Relaxed point defects in KRbTa2O6 (Fm-3m)

Each is one defect in a periodic cell, named by the atoms that it adds and removes. Nearby atoms may have rearranged, and its site needn't be the most stable one. Unless it was free, the lattice is the bulk crystal's, which may come from another functional.

O in place of one Ta atom (K6O37Rb6Ta11, charge -4, atomic moments summing to 0.8 μB), loosely relaxed in r2SCAN:
60
Lattice="8.0236 -4.0118 4.0118 8.0236 4.0118 -4.0118 4.0118 8.0236 4.0118" pbc="T T T"
K 8.101 4.107 -3.928
O 9.963 3.78 -2.128
O 10.324 5.682 -0.873
O 6.1 2.013 -0.056
K 12.053 3.983 -0.059
Rb 8.094 4.073 -0.09
Rb 11.974 7.95 -0.099
O 10.019 1.97 -0.031
O 13.987 2.014 -0.017
Rb 3.928 0.088 0.087
K 3.913 3.91 0.086
O 9.725 6.361 0.134
O 4.248 2.044 1.92
O 10.017 4.079 1.946
O 11.968 6.021 1.926
O 13.987 7.939 1.931
O 12.002 9.952 1.946
O 6.095 -0.012 1.982
O 10.033 0.015 1.955
O 13.966 -0.023 2.017
Ta 6.033 1.997 1.99
O 8.106 2.035 1.964
Ta 10.033 1.973 1.999
O 11.959 2.036 1.956
O 15.835 2.017 1.99
O 6.099 4.035 1.961
O 13.962 4.017 1.965
Ta 6.019 6 2.019
Ta 14.049 6.013 1.97
O 8.016 6.051 2.049
O 16.028 6.065 1.98
Ta 10.035 10.023 2
Ta 14.035 10.026 1.998
Ta 6.027 -2.009 2.079
Ta 14.05 1.992 2.05
O 9.999 8.033 2.056
Ta 10.019 6.019 2.151
O 10.024 -2.009 3.804
K 15.982 4.068 3.907
O 13.998 6.017 3.897
O 6.082 1.979 3.978
O 13.971 1.983 4.023
O 10.03 2.079 3.973
K 8.023 3.995 4.015
Rb 12.03 4.013 3.996
O 6.011 5.93 3.957
O 10.01 6.046 4.04
O 18.067 6.08 4.009
K 12.062 8.024 3.998
Rb 16.028 8.014 3.988
Rb 8.112 -0.079 4.088
O 14.06 3.991 5.945
O 16.056 5.99 5.932
O 10.033 0.205 5.993
Ta 10.045 1.987 6.025
O 12.058 2.067 6.028
O 10.05 4.098 6
O 8.035 5.977 5.978
O 12.022 6.019 5.954
Ta 14.048 5.989 6.033

Rb in place of one O atom (K6O35Rb7Ta12, charge +3), loosely relaxed in r2SCAN:
60
Lattice="8.0236 -4.0118 4.0118 8.0236 4.0118 -4.0118 4.0118 8.0236 4.0118" pbc="T T T"
Rb 8.026 5.282 -2.315
O 8.037 2.203 -2.05
O 4 1.998 -1.989
Ta 6.005 2.033 -2.009
O 12.045 2.002 -1.983
Ta 10.049 2.062 -1.994
O 10.212 4.056 -1.967
Ta 10.471 6.112 -1.971
O 9.98 7.966 -1.993
O 10.009 6.015 -0.071
O 6.065 1.993 0.017
O 9.99 2.002 0.009
K 12.027 4.032 0.016
Rb 12.072 8.093 0.05
O 2.049 1.992 0.086
O 13.992 2 0.081
Rb 8.04 3.933 0.182
O 4.018 5.909 1.893
Ta 6.007 -2.003 2.015
O 6.023 -0.003 2.039
O 10.005 -0.002 2.029
O 13.877 0.035 2.031
Ta 6.142 1.973 2.02
O 8.021 1.971 2.049
Ta 9.905 1.977 2.021
O 4.208 2.141 2.033
Ta 13.603 2.106 2.04
O 6.093 4.004 2.025
O 9.99 4.017 2.031
O 14.036 3.971 2.019
Ta 6.05 5.972 2
O 8.043 6.04 1.973
Ta 10.032 6.025 2.031
O 12.035 5.995 1.977
O 16.029 5.985 2.021
Ta 14.024 6.083 2.003
O 10.062 8.04 1.997
O 14.022 8.042 2.011
O 8.008 -2.032 2.091
O 11.841 2.087 2.06
O 14.113 1.993 3.921
Rb 8.011 -0.019 4.043
K 12.038 -0.002 3.993
O 6.048 1.999 4.027
O 9.967 1.987 4.014
K 8.021 4.05 4.049
K 16.047 4.049 4.047
O 6.032 6.038 3.988
O 10.04 6.034 4.029
O 14.017 6.02 4.03
O 18.052 6.016 3.998
Rb 8.066 8.009 3.979
K 12.033 8 3.987
Rb 16.002 8.005 3.998
Rb 11.994 4.054 4.054
Ta 9.978 2.011 5.993
O 10.005 3.989 6.009
O 14.048 3.997 5.986
Ta 14.05 5.995 6.007
K 12.038 3.714 7.586

K in place of one O atom (K7O35Rb6Ta12, charge +3), loosely relaxed in r2SCAN:
60
Lattice="8.0236 -4.0118 4.0118 8.0236 4.0118 -4.0118 4.0118 8.0236 4.0118" pbc="T T T"
Ta 10.036 2.035 -2.001
O 12.036 2.031 -1.984
O 8.038 2.11 -2.04
O 10.08 4.087 -1.999
O 9.966 7.95 -2.003
Ta 10.456 6.074 -1.949
O 10.012 6.027 -0.06
O 6.055 2.015 0.004
O 10.004 2.022 0.001
Rb 8.036 4.013 0.028
K 12.035 4.023 0.01
Rb 12.072 8.071 0.038
O 2.05 2.008 0.073
O 13.988 2.016 0.071
K 16.048 1.485 1.469
O 4.02 5.918 1.904
Ta 6.008 -1.998 2.034
O 12.037 -1.984 2.025
O 6.045 0.002 2.018
O 9.991 0.006 2.011
O 14.001 0.076 2.004
Ta 6.145 1.999 2
O 8.025 2.007 2.004
Ta 9.905 2.003 1.997
O 4.196 2.08 2.048
O 6.088 4.008 1.998
O 9.991 4.019 2.006
O 14.06 3.953 2.011
Ta 6.048 5.986 2.002
O 8.045 6.034 1.975
Ta 10.027 6.02 2.046
O 12.038 5.989 1.974
O 16.032 5.988 2.021
Ta 14.025 6.059 2.006
O 6.022 8.012 1.993
O 10.053 8.042 2.001
O 14.032 8.039 2.013
Ta 10.024 10.035 1.995
O 8.011 -2.039 2.111
O 11.852 2.046 2.081
Ta 13.616 2.064 2.061
O 14.109 2.012 3.935
Rb 8.012 0.035 4.007
K 12.034 -0.011 3.999
O 6.059 2.009 4.017
O 9.964 2 4.007
K 8.022 4.049 4.046
O 6.037 6.024 3.989
O 10.04 6.028 4.025
O 14.019 6.015 4.028
O 18.049 6.006 3.998
Rb 8.057 8.015 3.989
K 12.034 7.999 3.985
Rb 16.012 8.004 4.001
Rb 11.997 4.053 4.058
K 16.045 4.054 4.053
Ta 9.979 2.005 5.985
O 10.01 3.991 6.021
Ta 14.044 6.008 6.022
K 12.031 3.674 7.687

Ta in place of one O atom (K6O35Rb6Ta13, charge +3), loosely relaxed in r2SCAN:
60
Lattice="8.0236 -4.0118 4.0118 8.0236 4.0118 -4.0118 4.0118 8.0236 4.0118" pbc="T T T"
Ta 10.12 6.157 -2.12
O 7.978 2.365 -1.968
Ta 10.05 2.025 -1.88
O 9.81 4.092 -1.938
Ta 7.766 4.599 -1.605
O 6.624 5.747 -0.41
O 13.978 2.11 -0.123
Rb 3.993 0.018 -0.01
K 8.016 0.027 0.001
O 10.034 2.008 0.038
O 6.026 2.077 -0.002
K 4.115 4.031 -0.002
K 11.953 4.071 -0.039
O 9.91 6.006 -0.018
O 14.02 6.048 0.009
Rb 12.017 8.056 0.005
O 10.048 10.007 -0.032
Rb 8.146 3.784 0.689
O 14.055 0.012 1.715
Ta 13.881 2.209 1.754
O 12.042 -1.981 1.99
O 3.946 -1.927 1.977
O 6.014 0.007 1.959
O 10.029 -0.045 2.013
O 18.008 4.032 1.994
O 14.025 4.103 1.986
Ta 10.078 5.976 1.952
O 12.032 6.064 1.981
Ta 14.053 6.089 1.985
O 16.042 6.076 1.984
O 10.073 8.06 2.01
O 13.954 8.113 2.004
Ta 9.969 9.958 2.026
O 4.025 1.913 2.056
Ta 10.063 1.893 2.146
O 12.006 1.882 2.099
Ta 6.002 1.952 2.052
O 5.986 4.029 2.053
O 10.145 4.012 2.108
O 8.024 6.026 2.069
O 8.019 1.869 2.15
Ta 6.06 5.993 2.173
O 10.028 -2.006 3.989
Rb 8.02 -0.029 4.029
O 10.04 1.97 4.043
Rb 12.08 3.997 4.002
K 16.044 4.018 4.008
O 5.964 6.082 4.024
O 10.028 6.061 3.978
O 14.041 6.055 3.988
Rb 16.035 8.03 3.976
K 8.032 4.023 4.067
O 12.067 2.009 5.932
O 14.067 3.993 5.932
Ta 10.044 6.048 5.891
Ta 14.031 5.999 5.943
O 10.016 4.042 5.979
O 12.029 6.024 5.976
Ta 10.029 2.061 6.061
K 12.049 3.999 7.693

Ta in place of one O atom (K6O35Rb6Ta13, charge +5), loosely relaxed in r2SCAN:
60
Lattice="8.0236 -4.0118 4.0118 8.0236 4.0118 -4.0118 4.0118 8.0236 4.0118" pbc="T T T"
O 9.831 4.051 -2.191
Ta 10.195 6.215 -2.203
O 11.995 2.079 -2.006
Ta 10.094 1.979 -1.883
O 8.015 2.359 -1.907
Ta 8.015 4.496 -1.549
O 6.669 5.757 -0.507
O 9.44 5.764 -0.459
O 14.019 2.075 -0.071
Rb 3.998 0.023 -0.003
K 8.025 0.032 0.016
Rb 12.047 0.005 -0.006
O 6.026 2.062 0.007
O 10.021 2.07 0.038
K 4.14 4.061 -0.023
K 11.906 4.092 -0.021
O 14.009 6.029 0.01
Rb 11.991 8.042 0.02
O 10.069 10.039 -0.021
Rb 8.037 3.807 0.815
O 14.275 0.094 1.738
Ta 13.838 2.207 1.833
O 11.998 6.059 1.94
Ta 6.058 -1.983 2.005
O 12.075 -1.935 1.982
O 5.984 0.008 1.993
O 10.061 -0.01 2
O 14.026 4.069 1.992
Ta 14.023 6.091 1.987
O 16.036 6.065 1.986
O 10.056 8.056 1.969
O 13.975 8.092 2.017
Ta 9.984 9.943 2.014
Ta 6.007 1.921 2.065
Ta 10.005 1.863 2.137
O 4.016 1.963 2.058
O 12.018 1.959 2.067
O 5.93 4.033 2.088
O 10.128 4.057 2.109
O 8.031 6.058 2.066
O 8.018 1.832 2.183
Ta 6.014 5.988 2.216
Ta 10.03 5.972 2.169
O 10.037 -1.983 3.912
O 10.055 1.994 4.034
Rb 12.073 4.002 4.023
K 16.056 4.016 3.999
O 5.962 6.037 4.042
O 10.035 6.074 4.012
O 14.029 6.054 3.97
Rb 8.022 -0.039 4.064
K 8.016 4.009 4.104
O 12.078 2.03 5.938
O 14.083 4.009 5.933
Ta 14.057 5.969 5.928
O 10.024 0.048 5.991
O 10.012 4.06 5.983
O 12.027 6.058 5.969
Ta 10.007 2.081 6.057
K 12.052 4.011 7.689

Ta in place of one O atom (K6O35Rb6Ta13, charge +7), loosely relaxed in r2SCAN:
60
Lattice="8.0236 -4.0118 4.0118 8.0236 4.0118 -4.0118 4.0118 8.0236 4.0118" pbc="T T T"
Ta 8.326 4.244 -2.409
O 6.296 4.104 -2.088
O 11.994 2.082 -1.958
O 8.067 2.313 -2.01
Ta 10.136 1.843 -1.765
Ta 10.211 6.269 -1.796
O 7.868 5.936 -1.595
O 9.936 4.04 -1.517
O 14.05 2.02 -0.056
K 7.971 0.036 -0.007
Rb 12.046 -0.033 0.046
O 6.015 2.085 0.025
K 4.049 4.047 0.036
K 11.993 4.051 0.043
O 13.987 5.998 0.022
Rb 3.92 0.102 0.057
O 10.003 1.914 0.112
O 10.026 6.142 0.08
Rb 12.022 8.13 0.098
Rb 7.934 4.003 0.382
O 1.418 1.461 0.484
Ta 13.899 2.104 1.754
O 4.116 5.983 1.888
Ta 13.933 5.989 1.916
O 5.959 0.05 2.013
Ta 6.061 2.026 2.002
O 4.008 2.078 2.009
Ta 9.964 5.956 2.04
O 12.014 6.027 2.041
O 15.997 5.999 2.013
O 7.971 6.077 2.042
O 14.028 8.013 2.038
Ta 9.893 9.948 2.029
O 12.002 -1.946 2.081
O 10.026 -0.052 2.128
Ta 9.972 1.923 2.141
O 12.072 1.933 2.1
O 8.014 1.959 2.094
O 10.021 4.019 2.054
O 14.035 3.98 2.071
O 10.026 8.096 2.053
O 6.019 4.066 2.151
Ta 5.976 6.039 2.368
Rb 8.024 -0.062 4.046
O 10.009 1.991 4.046
K 7.99 3.996 4.036
Rb 12.007 3.98 3.986
O 14.035 6.041 4.004
O 9.964 6.106 3.994
O 18.05 6.07 4.009
K 16.009 4.037 4.059
O 5.867 6.276 4.205
Ta 13.971 6.009 5.822
O 9.855 4.064 5.884
Ta 9.99 6.127 5.869
O 11.989 6.083 5.936
O 10.014 0.061 5.993
Ta 9.849 2.089 6.027
O 14.034 4.023 5.968
K 11.787 3.973 7.213

Ta in place of one O atom (K6O35Rb6Ta13, charge +4, atomic moments summing to 0.8 μB), loosely relaxed in r2SCAN:
60
Lattice="8.0236 -4.0118 4.0118 8.0236 4.0118 -4.0118 4.0118 8.0236 4.0118" pbc="T T T"
Ta 10.164 6.165 -2.105
O 11.966 2.091 -2.029
O 7.974 2.356 -1.968
Ta 10.061 2.011 -1.873
O 9.778 4.102 -1.945
Ta 7.763 4.518 -1.613
O 6.642 5.715 -0.489
O 13.955 2.123 -0.126
Rb 3.994 0.023 -0.004
K 8.017 0.026 0.005
O 10.032 2.013 0.041
O 6.037 2.087 -0.004
K 4.12 4.037 -0.004
K 11.95 4.085 -0.048
O 9.906 5.999 -0.027
O 14.015 6.041 0.009
Rb 12.018 8.056 0.011
O 10.04 9.993 -0.03
Rb 8.157 3.809 0.697
O 14.087 0.022 1.671
Ta 13.838 2.24 1.738
O 12.044 -1.973 1.997
O 6.006 0.021 1.961
O 10.042 -0.032 2.023
O 4.028 1.958 2.036
Ta 6.032 1.953 2.048
O 18.002 4.025 1.998
O 14.028 4.092 1.993
Ta 10.085 5.969 1.963
O 12.032 6.06 1.981
Ta 14.056 6.103 1.987
O 16.033 6.069 1.98
O 10.064 8.05 2.01
O 13.963 8.108 2.011
Ta 9.953 9.929 2.014
Ta 10.04 1.886 2.149
O 12.008 1.908 2.082
O 5.99 4.032 2.059
O 10.152 4.011 2.118
O 8.016 6.036 2.065
O 8.024 1.874 2.156
Ta 6.056 5.995 2.205
O 10.032 -2.01 3.998
Rb 8.021 -0.04 4.042
O 10.047 1.963 4.042
Rb 12.084 3.994 4.011
K 16.034 4.008 4.002
O 5.961 6.084 4.043
O 10.024 6.06 3.98
O 14.04 6.052 3.993
Rb 16.032 8.024 3.976
K 8.037 4.022 4.071
O 12.065 2.006 5.941
O 14.067 3.995 5.94
Ta 10.046 6.047 5.89
Ta 14.03 5.992 5.95
O 10.012 4.042 5.983
O 12.026 6.039 5.978
Ta 10.032 2.061 6.062
K 12.048 4.009 7.684

Ta in place of one O atom (K6O35Rb6Ta13, charge +6, atomic moments summing to 0.8 μB), loosely relaxed in r2SCAN:
60
Lattice="8.0236 -4.0118 4.0118 8.0236 4.0118 -4.0118 4.0118 8.0236 4.0118" pbc="T T T"
Ta 8.35 4.358 -2.417
O 6.283 4.132 -2.071
O 11.995 2.051 -1.965
O 8.084 2.333 -2
O 3.996 2.07 -1.925
Ta 10.108 1.873 -1.769
Ta 10.189 6.231 -1.803
O 10.035 3.99 -1.612
O 7.8 6.026 -1.572
O 14.037 2.025 -0.061
K 7.971 0.03 0.009
Rb 12.04 -0.034 0.048
O 6.023 2.081 0.027
K 4.036 4.031 0.038
K 11.995 4.052 0.042
O 13.988 6.009 0.031
Rb 3.928 0.091 0.051
O 10.014 1.913 0.122
O 10.015 6.107 0.087
Rb 12.017 8.115 0.08
Rb 7.961 3.989 0.347
O 1.454 1.541 0.4
Ta 13.881 2.11 1.758
O 4.108 5.972 1.881
Ta 13.937 6.005 1.932
O 5.964 0.039 2.013
Ta 6.033 2.017 2.002
O 4.02 2.068 2.009
Ta 9.973 5.96 2.042
O 12.006 6.033 2.048
O 15.989 6.002 2.024
O 7.978 6.073 2.026
Ta 9.93 9.969 2.03
O 10.019 -0.055 2.14
Ta 9.959 1.93 2.139
O 12.053 1.936 2.121
O 8.01 1.961 2.094
O 10.019 4.015 2.064
O 13.995 3.999 2.067
O 6.03 4.059 2.117
O 14.003 8.017 2.053
O 10.043 8.106 2.051
Ta 5.986 6.022 2.339
Rb 8.006 -0.047 4.049
K 7.982 3.996 4.044
Rb 12.002 3.985 3.999
O 14.029 6.039 4.032
O 9.961 6.101 3.997
O 18.051 6.069 4.01
O 9.997 1.988 4.052
K 16.015 4.057 4.074
O 5.906 6.208 4.168
O 9.868 4.051 5.893
Ta 13.971 6.007 5.863
Ta 9.979 6.104 5.88
O 11.988 6.066 5.948
O 10.004 0.057 6.005
Ta 9.859 2.055 6.027
O 14.036 4.009 5.969
K 11.789 3.934 7.246

Ta in place of one Rb atom (K6O36Rb5Ta13, charge +4), loosely relaxed in r2SCAN:
60
Lattice="8.0236 -4.0118 4.0118 8.0236 4.0118 -4.0118 4.0118 8.0236 4.0118" pbc="T T T"
O 6.033 3.978 -2.055
Ta 9.944 5.871 -2.129
O 10.129 4.023 -1.994
O 8.045 5.979 -2.001
Ta 5.998 2.088 -1.926
O 9.912 8.032 -1.793
Ta 11.122 8.025 -0.323
O 2.09 2.034 0.014
O 6.001 1.977 -0.002
O 10.047 1.986 -0.004
O 14.056 2.022 0.002
Rb 8.06 4.021 -0.018
K 12.021 4.03 -0.008
O 10.136 6.261 -0.043
O 10.183 9.81 -0.049
O 10.39 8.03 1.604
Ta 10.06 1.931 1.912
O 12.07 5.996 1.936
Ta 14.004 9.935 1.947
O 8.048 -1.972 2.008
O 10.06 -0.01 1.993
O 5.952 0.062 2.033
O 8.038 1.998 2.023
O 12.045 2.006 1.989
Ta 14 2.051 2.019
O 6.191 4.018 2.007
O 10.044 4.042 1.964
O 14.061 3.992 2.005
Ta 6.017 5.972 2.026
Ta 13.97 6.026 1.969
O 8.064 6.084 1.981
O 16.082 6.053 2.006
O 14.021 8.005 1.979
O 8.087 9.941 1.956
O 12.088 10.052 1.967
Ta 5.979 -1.887 2.071
Ta 6.096 2.09 2.08
Ta 10.012 5.937 2.077
O 3.999 5.54 2.315
O 3.965 2.517 2.354
Rb 8.056 0 4.026
K 12.034 -0.008 3.998
O 6.075 2.024 4.025
O 10.098 1.984 4.022
O 13.979 1.975 4.031
K 8.043 4.043 4.005
Rb 12.027 4.013 4.002
K 15.891 4.001 4.028
O 6.075 6 4.018
O 14.041 6.012 4.006
O 10.072 6.103 3.969
Rb 8.04 8.03 3.992
K 12.029 8.033 3.989
Rb 16.07 8 4.002
Ta 9.93 2.163 5.892
Ta 13.99 5.986 5.942
O 10.108 4.024 6.025
O 13.954 3.971 6.039
O 8.072 5.99 6.007
K 12.011 3.979 8

Ta in place of one Rb atom (K6O36Rb5Ta13, charge +3, atomic moments summing to 0.7 μB), loosely relaxed in r2SCAN:
60
Lattice="8.0236 -4.0118 4.0118 8.0236 4.0118 -4.0118 4.0118 8.0236 4.0118" pbc="T T T"
Ta 9.979 5.907 -2.123
O 6.037 3.988 -2.041
O 10.096 4.022 -1.996
O 8.05 6.005 -1.988
Ta 5.997 2.092 -1.916
O 10.052 8.024 -1.872
Ta 11.104 8.05 -0.169
O 2.058 2.016 -0.001
O 6.014 1.985 -0.005
O 10.04 1.99 -0.014
O 14.059 2.017 0.002
Rb 8.056 4.028 -0.015
K 12.021 4.025 -0.008
O 10.18 6.238 -0.024
O 10.163 9.837 -0.018
O 10.306 8.032 1.726
Ta 10.024 1.936 1.911
O 12.075 10.028 1.949
Ta 14.016 9.952 1.939
O 8.042 -1.984 2.001
O 5.98 0.038 2.023
O 10.053 -0.011 1.99
O 8.045 2.003 2.014
O 12.047 2.004 1.99
Ta 14.004 2.061 2.024
O 6.145 4.014 1.995
O 10.048 4.039 1.963
O 14.054 4.003 2.007
Ta 5.981 5.978 2.03
O 12.07 6.02 1.95
Ta 13.979 6.044 1.969
O 16.082 6.026 2.012
O 8.06 6.065 1.981
O 14.051 8.013 1.996
O 8.066 9.968 1.972
Ta 5.995 -1.907 2.07
Ta 6.024 2.083 2.087
Ta 9.995 5.937 2.082
O 4.002 2.288 2.196
O 4 5.704 2.24
Rb 8.055 0.002 4.024
K 12.022 0.005 4.005
O 6.075 2.013 4.022
O 10.079 2 4.01
O 13.992 1.987 4.027
K 8.026 4.031 4.002
Rb 12.024 4.011 3.999
K 15.946 4.002 4.01
O 6.083 6.018 4.014
O 14.042 6.01 4.004
O 10.064 6.076 3.981
Rb 8.046 8.029 3.991
K 12.022 8.034 3.994
Rb 16.079 8 3.999
Ta 9.955 2.125 5.896
Ta 14.008 5.986 5.947
O 10.092 4.01 6.024
O 13.976 3.982 6.024
O 8.062 5.997 6.008
K 12.015 3.991 8.004

Ta in place of one K atom (K5O36Rb6Ta13, charge +4), loosely relaxed in r2SCAN:
60
Lattice="8.0236 -4.0118 4.0118 8.0236 4.0118 -4.0118 4.0118 8.0236 4.0118" pbc="T T T"
Ta 10.066 5.935 -2.09
O 8.036 2.026 -1.967
Ta 9.951 2.027 -2.009
O 10.096 3.988 -1.998
Ta 6 1.934 -1.924
O 9.942 6.009 -0.057
Ta 15.122 0.344 -0.008
O 13.925 1.838 -0.001
O 5.994 2.049 -0.034
O 10.021 2.01 0.02
O 2.178 2.055 -0.002
Rb 7.983 4.022 -0.027
K 12.031 3.997 0
O 6.08 6.01 -0.006
O 14.047 6.023 0.012
Rb 11.996 8.036 -0.012
O 16.021 1.614 1.494
O 14.125 0.045 1.778
Ta 9.968 5.948 1.885
O 10.019 8.066 1.923
Ta 10.047 -2.029 2.044
O 6.067 -0.016 2.01
O 9.925 -0.03 2.022
O 4.009 1.978 2.02
O 8.005 2.012 2.001
Ta 9.934 1.987 1.963
O 6.014 4.006 2.022
O 10.023 4.002 1.986
O 14.08 3.99 2.006
O 8.046 6 2.03
O 12.029 6.002 1.968
Ta 13.965 6.081 2.038
O 6.071 8.006 2
O 14.015 8.021 2.001
O 12.025 1.976 2.063
Ta 5.994 2.096 2.082
O 17.985 4.005 2.058
O 16.073 6.036 2.099
Ta 5.962 6.067 2.095
Ta 13.902 2.11 2.156
O 7.991 -2.389 2.521
Rb 7.986 -0.004 4.03
K 12.033 0.011 4.021
O 9.992 2.046 4.05
K 8.006 4.015 4.021
K 16.019 4.022 4.025
O 5.986 6.033 4.031
O 10.088 6.024 3.999
O 18.411 6.433 4.006
Rb 8.04 8.018 3.983
K 12.005 8.042 3.987
Rb 15.882 8.008 4.023
Rb 11.987 4.031 4.05
O 13.918 6.014 4.055
Ta 9.98 1.917 5.946
O 16.056 6.034 5.949
Ta 9.903 6.133 5.855
O 12.063 2.004 5.972
O 8.036 5.989 5.985
O 10.127 4.057 6.238

Ta in place of one K atom (K5O36Rb6Ta13, charge +3, atomic moments summing to 0.7 μB), loosely relaxed in r2SCAN:
60
Lattice="8.0236 -4.0118 4.0118 8.0236 4.0118 -4.0118 4.0118 8.0236 4.0118" pbc="T T T"
Ta 10.016 5.939 -2.077
O 8.038 2.015 -1.98
Ta 9.948 2.032 -2.028
O 10.081 3.992 -1.989
Ta 5.964 1.931 -1.927
K 7.992 0.025 -0.021
Rb 11.923 -0.004 0.01
Ta 15.112 0.211 -0.024
O 14.018 1.899 0.002
O 5.993 2.045 -0.028
O 10.021 2.007 0.013
O 2.136 2.056 0.003
Rb 7.987 4.015 -0.018
K 12.031 4.002 0
O 6.063 6.008 -0.011
O 9.959 6.011 -0.036
O 14.04 6.026 0.011
Rb 11.997 8.031 -0.01
O 16.009 1.763 1.686
O 14.16 0.019 1.791
Ta 9.978 5.953 1.91
O 10.019 8.049 1.947
Ta 9.98 -2.034 2.048
O 6.05 -0.006 1.998
O 9.939 -0.025 2.013
O 4.004 1.985 2.019
O 8.006 2.014 2.003
Ta 9.96 1.985 1.952
O 12.031 1.969 2.039
O 6.007 4.012 2.013
O 10.025 4.002 1.992
O 14.063 4.006 2.017
O 8.04 6 2.029
O 12.026 6.008 1.979
Ta 13.976 6.084 2.039
O 6.075 8.008 1.982
O 14.021 8.022 2.006
Ta 5.986 2.092 2.076
Ta 13.955 2.113 2.116
O 17.996 4.008 2.052
O 16.06 6.029 2.078
Ta 5.969 6.068 2.077
O 7.989 -2.294 2.373
Rb 7.984 0.002 4.019
K 12.029 0.006 4.008
O 10.001 2.032 4.04
K 8.014 4.013 4.021
Rb 11.992 4.021 4.034
K 16.025 4.024 4.024
O 6.013 6.01 4.023
O 10.074 6.02 4.014
O 13.934 6.025 4.048
O 18.337 6.32 4.005
Rb 8.017 8.022 3.993
Ta 9.978 1.914 5.941
Ta 9.928 6.128 5.902
O 12.055 2.011 5.987
O 8.039 5.992 6.005
O 16.056 6.029 5.966
O 10.136 4.024 6.207

One O vacancy (K13O77Rb13Ta26, charge +2), relaxed in r2SCAN:
129
Lattice="12.0355 0 -4.0118 4.0118 -12.0355 0 0 4.0118 -12.0355" pbc="T T T"
O 12.045 -2.03 -14.054
O 14.107 -7.968 -14.046
Ta 9.872 -6.023 -14.037
O 11.962 -6.018 -14.035
Ta 13.776 -6.02 -14.042
O 14.103 -4.06 -14.037
O 10.011 -4.016 -14.039
Ta 10.026 -2.015 -14.042
O 10.038 0.011 -14.042
O 8.036 2.036 -14.033
Ta 10.031 1.99 -14.049
O 12.038 2.01 -14.037
O 14.126 -6.007 -12.095
K 12.03 -8.058 -12.027
Rb 8.02 -8.046 -12.035
O 5.933 -6.027 -11.975
O 10.029 -6.017 -12.035
Rb 4.005 -4.012 -12.024
K 8.026 -3.975 -12.04
Rb 12.039 -3.989 -12.035
O 6.015 -2.013 -12.038
O 10.03 -2.003 -12.043
K 4.013 0.006 -12.032
Rb 8.023 0.001 -12.035
K 12.031 -0.004 -12.037
O 2.006 2.008 -12.028
O 6.016 2.004 -12.028
O 10.031 2.015 -12.032
O 12.086 -6.025 -10.073
O 16.042 -10.026 -10.024
O 5.956 -7.974 -10.033
O 10.048 -8.018 -10.031
O 14.049 -8.019 -10.04
Ta 6.284 -6.015 -10.029
O 8.097 -6.017 -10.035
Ta 10.187 -6.01 -10.033
Ta 14.13 -6.014 -10.016
O 5.952 -4.066 -10.024
O 10.053 -4.019 -10.033
Ta 2.012 -2 -10.023
O 4.008 -2.009 -10.033
Ta 6.016 -1.988 -10.021
O 8.011 -2.035 -10.038
Ta 10.036 -2 -10.028
O 12.033 -2.007 -10.033
O 2.006 0.001 -10.029
O 6.009 -0.01 -10.028
O 10.021 0.001 -10.03
Ta 2 2 -10.035
O 4.002 2.032 -10.016
Ta 6.021 2.016 -10.028
O 8.02 2.005 -10.021
Ta 10.029 2.008 -10.043
O 5.957 -6.013 -8.081
O 10.033 -10.031 -8.012
O 14.036 -10.028 -8.003
Rb 4.019 -8.022 -8.034
K 8.052 -8.042 -8.008
Rb 12.053 -8.03 -8.017
O 10.064 -6.015 -8.044
O 14.058 -6.02 -8.044
K 4.024 -3.983 -8.007
Rb 8.045 -3.997 -8.017
K 12.059 -3.998 -8.014
O 2.006 -2.007 -8.03
O 6.018 -2.012 -8.028
O 10.027 -2.002 -8.025
Rb 4.011 0.003 -8.022
K 8.02 -0.003 -8.023
Rb 12.025 -0.005 -8.03
O 2.002 2.012 -8.021
O 8.025 -6.023 -6.061
Ta 6.007 -10.028 -6.031
O 8.016 -10.029 -6.007
Ta 10.006 -10.031 -6.015
O 12.034 -10.023 -5.974
Ta 14.003 -10.032 -6.031
O 6.019 -8.022 -6.029
O 10.03 -8.023 -6.018
O 14.041 -8.024 -6.005
O 4.032 -6.017 -6.03
Ta 6.057 -6.014 -6.004
Ta 10.053 -6.015 -6.02
O 12.043 -6.017 -6.028
Ta 14.052 -6.019 -6.004
O 2.015 -4.017 -6.028
O 6.023 -4.017 -6.028
O 10.03 -4.011 -6.019
Ta 2.01 -2.001 -6.015
O 4.011 -2.007 -6.019
Ta 6.019 -2.005 -6.016
O 8.024 -2.005 -6.018
Ta 10.028 -2.005 -6.019
O 12.036 -2.004 -6.015
O 2.001 0.003 -6.019
O 6.016 0.001 -6.015
O 10.024 0.007 -6.006
O 6.001 -10.026 -3.991
O 9.995 -10.031 -3.991
O 14.103 -10.032 -3.953
K 4.014 -8.023 -4.011
Rb 8.006 -8.016 -4.018
K 12.007 -8.002 -4.028
O 6.023 -6.018 -4.031
O 10.026 -6.016 -4.023
Rb 4.022 -4.005 -4.006
K 8.028 -4.008 -4.011
Rb 12.036 -4.014 -4.013
O 2.006 -2.005 -4.012
O 6.02 -2.009 -4.009
O 10.03 -1.998 -4.007
K 3.988 -0.014 -4.02
Rb 8.002 -0.013 -4.017
K 12.027 -0.029 -4.027
O 10.006 -12.027 -2.002
O 3.992 -10.03 -1.993
Ta 5.929 -10.032 -2.019
O 7.973 -10.021 -1.962
O 6.01 -8.027 -1.995
O 4.017 -6.021 -2.011
Ta 6.017 -6.018 -1.992
O 8.027 -6.015 -2.014
O 2.01 -4.013 -2.005
O 6.026 -4.011 -2.005
Ta 2.002 -2.009 -2.008
O 4.014 -2.003 -2.003
Ta 6.011 -2.01 -2.007
O 1.997 0.006 -1.995
O 2.01 -6.022 -0.002
